Relaxed surfaces of Ca7Sc2O10 (Cmcm)

Miller indices refer to the conventional cell with roughly a = 3.3 Å, b = 10.9 Å, c = 28.0 Å. A slab's termination, or an adsorbate's site, needn't be the most stable one. Unless it was free, the lattice is the bulk crystal's, which may come from another functional.

A (130) slab (70 Ca, 100 O and 20 Sc atoms), relaxed in r2SCAN:
190
Lattice="7.3571 0 0 0 27.7185 0 0 0 29.2768" pbc="T T F"
O 2.971 6.93 7.729
Ca 0.724 6.93 7.985
O 5.697 5.532 8.324
O 5.697 8.327 8.324
Sc 3.733 5.216 8.484
Sc 3.733 8.644 8.484
Ca 6.697 3.668 8.667
O 1.597 4.437 8.692
O 1.597 9.422 8.692
Ca 6.697 10.191 8.667
O 4.452 2.962 8.871
O 4.452 10.897 8.871
Ca 2.308 2.228 9.044
Ca 2.308 11.632 9.044
O 0.1 1.437 9.257
O 0.1 12.422 9.257
Ca 5.246 0.733 9.428
Ca 5.246 13.126 9.428
O 3.044 13.869 9.679
O 3.044 27.708 9.679
Ca 0.845 14.579 9.857
Ca 0.845 26.998 9.857
O 6.013 15.331 10.128
O 6.013 26.246 10.128
O 0.804 6.93 10.155
Ca 5.837 6.93 10.17
Ca 3.784 16.08 10.336
Ca 3.784 25.498 10.336
O 3.575 5.533 10.485
O 3.575 8.326 10.485
Sc 1.503 5.099 10.716
Sc 1.503 8.76 10.716
O 1.636 16.927 10.666
O 1.636 24.651 10.666
Ca 6.733 17.516 10.861
Ca 6.733 24.062 10.861
O 6.838 4.329 11.036
O 6.838 9.53 11.036
Ca 4.56 3.627 11.119
Ca 4.56 10.232 11.119
O 4.343 18.187 11.141
O 4.343 23.391 11.141
O 2.309 2.927 11.281
O 2.309 10.932 11.281
Ca 0.14 2.146 11.512
Ca 0.14 11.713 11.512
Sc 2.359 18.904 11.567
Sc 2.359 22.674 11.567
O 5.28 1.418 11.681
O 5.28 12.441 11.681
O 0.26 19.322 11.819
O 0.26 22.255 11.819
Ca 3.082 0.711 11.911
Ca 3.082 13.148 11.911
O 3.131 20.789 11.941
Ca 5.556 20.789 12.045
O 0.878 13.895 12.115
O 0.878 27.682 12.115
Ca 6.021 14.6 12.352
Ca 6.021 26.978 12.352
Ca 3.617 6.93 12.489
O 5.967 6.93 12.478
O 3.818 15.307 12.585
O 3.818 26.27 12.585
O 1.423 5.512 12.826
O 1.423 8.348 12.826
Ca 1.606 16.017 12.823
Ca 1.606 25.56 12.823
Sc 6.725 5.139 13.072
Sc 6.725 8.72 13.072
O 6.789 16.768 13.076
O 6.789 24.809 13.076
Ca 4.595 17.486 13.313
Ca 4.595 24.092 13.313
O 4.676 4.325 13.414
O 4.676 9.534 13.414
Ca 2.369 3.625 13.531
Ca 2.369 10.234 13.531
O 2.284 18.224 13.475
O 2.284 23.353 13.475
O 0.152 2.9 13.738
O 0.152 10.959 13.738
Sc 0.188 19.009 13.844
Sc 0.188 22.569 13.844
Ca 5.331 2.154 13.983
Ca 5.331 11.705 13.983
O 5.49 19.395 14.102
O 5.49 22.183 14.102
O 3.11 1.436 14.189
O 3.11 12.423 14.189
Ca 0.911 0.723 14.421
Ca 0.911 13.136 14.421
Ca 3.306 20.789 14.383
O 0.983 20.789 14.474
O 6.063 0 14.638
O 6.063 13.859 14.638
O 3.787 6.93 14.803
Ca 1.463 6.93 14.894
Ca 3.859 14.583 14.856
Ca 3.859 26.995 14.856
O 1.659 15.295 15.088
O 1.659 26.282 15.088
O 6.637 5.535 15.175
O 6.637 8.324 15.175
Ca 6.796 16.014 15.294
Ca 6.796 25.564 15.294
Sc 4.582 5.15 15.433
Sc 4.582 8.709 15.433
O 4.617 16.76 15.539
O 4.617 24.818 15.539
Ca 2.401 17.485 15.746
Ca 2.401 24.093 15.746
O 2.485 4.365 15.802
O 2.485 9.494 15.802
O 0.093 18.184 15.862
O 0.093 23.393 15.862
Ca 0.175 3.627 15.964
Ca 0.175 10.233 15.964
O 5.338 2.909 16.2
O 5.338 10.95 16.2
Sc 5.402 18.998 16.205
Sc 5.402 22.579 16.205
Ca 3.163 2.158 16.454
Ca 3.163 11.701 16.454
O 3.347 19.371 16.451
O 3.347 22.207 16.451
O 0.951 1.448 16.692
O 0.951 12.411 16.692
Ca 1.153 20.789 16.788
O 6.16 20.789 16.799
Ca 6.106 0.74 16.925
Ca 6.106 13.119 16.925
O 3.891 0.036 17.162
Ca 6.571 6.93 17.232
O 3.891 13.823 17.162
O 1.638 6.93 17.336
Ca 1.688 14.571 17.365
Ca 1.688 27.007 17.365
O 4.509 5.463 17.458
O 4.509 8.396 17.458
O 6.846 15.278 17.596
O 6.846 26.3 17.596
Sc 2.411 5.044 17.709
Sc 2.411 8.815 17.709
Ca 4.629 16.006 17.765
Ca 4.629 25.572 17.765
O 2.46 16.786 17.996
O 2.46 24.791 17.996
O 0.426 4.327 18.136
O 0.426 9.532 18.136
Ca 0.209 17.486 18.158
O 5.289 18.189 18.24
O 5.289 23.389 18.24
Ca 0.209 24.092 18.158
Ca 5.394 3.656 18.416
Ca 5.394 10.203 18.416
O 3.133 3.068 18.61
O 3.133 10.792 18.61
Sc 3.267 18.958 18.561
Sc 3.267 22.62 18.561
O 1.195 19.392 18.792
O 1.195 22.185 18.792
Ca 0.986 2.22 18.941
Ca 0.986 11.639 18.941
O 6.114 1.472 19.149
O 6.114 12.387 19.149
O 3.965 20.789 19.122
Ca 6.289 20.789 19.107
Ca 3.925 0.72 19.419
Ca 3.925 13.139 19.419
O 1.726 0.01 19.597
O 1.726 13.849 19.597
Ca 6.881 14.592 19.849
Ca 6.881 26.985 19.849
O 4.669 15.296 20.02
O 4.669 26.282 20.02
Ca 2.461 16.087 20.233
Ca 2.461 25.491 20.233
O 0.318 16.822 20.405
O 0.318 24.756 20.405
Ca 5.429 17.527 20.609
O 3.173 18.297 20.585
O 3.173 23.281 20.585
Ca 5.429 24.05 20.609
Sc 1.036 19.075 20.793
Sc 1.036 22.503 20.793
O 6.429 19.391 20.953
O 6.429 22.187 20.953
Ca 4.046 20.789 21.291
O 1.798 20.789 21.548

A (001) slab (14 Ca, 20 O and 4 Sc atoms), relaxed in r2SCAN with the first 24 atoms held:
38
Lattice="3.2569 0 0 1.6285 5.5009 0 0 0 41.348" pbc="T T F"
Ca 3.257 3.995 12.312
O 0 0 13.049
Ca 1.628 1.506 13.786
O 3.257 3.003 14.511
Ca 1.628 4.523 15.252
O 1.628 0.485 16.027
Ca 3.257 2.018 16.733
O 1.628 3.641 17.437
Sc 3.257 4.958 18.21
O 3.257 0.782 18.588
Ca 1.628 2.286 19.979
O 3.257 3.934 19.979
O 3.257 0.782 21.369
Sc 3.257 4.958 21.748
O 1.628 3.641 22.52
Ca 3.257 2.018 23.225
O 1.628 0.485 23.931
Ca 1.628 4.523 24.706
O 3.257 3.003 25.446
Ca 1.628 1.506 26.171
O 0 0 26.908
Ca 3.257 3.995 27.645
O 1.628 2.498 28.371
Ca 3.257 0.977 29.111
O 1.628 4.948 7.574
Sc 1.628 0.439 8.125
O 3.257 1.869 8.772
Ca 1.628 3.448 9.228
O 3.257 5.035 10.033
Ca 3.257 1.008 10.893
O 1.628 2.506 11.609
O 3.257 4.997 29.862
Ca 1.628 3.504 30.561
O 3.257 1.883 31.296
Sc 1.628 0.565 32.149
O 1.628 4.682 32.541
Ca 3.257 3.076 33.494
O 1.628 1.678 33.705
